Relaxed crystal structures

CsSrH3 (Pm-3m), relaxed in SCAN:
{"group": "Pm-3m", "cell": {"a": 4.832}, "sites": [["Cs", "1a", 0, 0, 0], ["Sr", "1b", 0.5, 0.5, 0.5], ["H", "3c", 0, 0.5, 0.5]]}

SrBr2 (Fm-3m), relaxed in SCAN:
{"group": "Fm-3m", "cell": {"a": 7.353}, "sites": [["Sr", "4a", 0, 0, 0], ["Br", "8c", 0.25, 0.25, 0.25]]}

BaSrBr4 (P21/m), relaxed in r2SCAN:
{"group": "P2_1/m", "cell": {"a": 8.197, "b": 4.933, "c": 9.752, "beta": 92.34}, "sites": [["Ba", "2e", 0.2485, 0.25, 0.1171], ["Sr", "2e", 0.7441, 0.25, 0.396], ["Br", "2e", 0.138, 0.25, 0.4363], ["Br", "2e", 0.6475, 0.25, 0.0864], ["Br", "2e", 0.0147, 0.25, 0.8315], ["Br", "2e", 0.5266, 0.25, 0.6612]]}

RbSrBr3 (Cmcm), relaxed in r2SCAN:
{"group": "Cmcm", "cell": {"a": 4.497, "b": 14.725, "c": 11.266}, "sites": [["Rb", "4c", 0, 0.2525, 0.25], ["Sr", "4a", 0, 0, 0], ["Br", "4c", 0, 0.9273, 0.25], ["Br", "8f", 0, 0.6356, 0.0558]]}

CsSrI3 (Cmcm), relaxed in SCAN:
{"group": "Cmcm", "cell": {"a": 4.819, "b": 15.939, "c": 12.392}, "sites": [["Cs", "4c", 0, 0.2526, 0.25], ["Sr", "4a", 0, 0, 0], ["I", "4c", 0, 0.9412, 0.25], ["I", "8f", 0, 0.6362, 0.0469]]}

CsSrI3 (Cmcm), relaxed in r2SCAN:
{"group": "Cmcm", "cell": {"a": 4.855, "b": 16.069, "c": 12.444}, "sites": [["Cs", "4c", 0, 0.2528, 0.25], ["Sr", "4a", 0, 0, 0], ["I", "4c", 0, 0.94, 0.25], ["I", "8f", 0, 0.6357, 0.0475]]}

CsSrI3 (Pnma), relaxed in r2SCAN:
{"group": "Pnma", "cell": {"a": 9.185, "b": 12.668, "c": 8.675}, "sites": [["Cs", "4c", 0.0761, 0.25, 0.9736], ["Sr", "4b", 0, 0, 0.5], ["I", "4c", 0.4855, 0.25, 0.0872], ["I", "8d", 0.3025, 0.0437, 0.692]]}

CsSrI3 (Pnma), relaxed in r2SCAN:
{"group": "Pnma", "cell": {"a": 10.753, "b": 4.946, "c": 18.097}, "sites": [["Cs", "4c", 0.4237, 0.25, 0.6757], ["Sr", "4c", 0.1681, 0.25, 0.4421], ["I", "4c", 0.1625, 0.25, 0.0079], ["I", "4c", 0.2984, 0.25, 0.2832], ["I", "4c", 0.0248, 0.25, 0.6056]]}
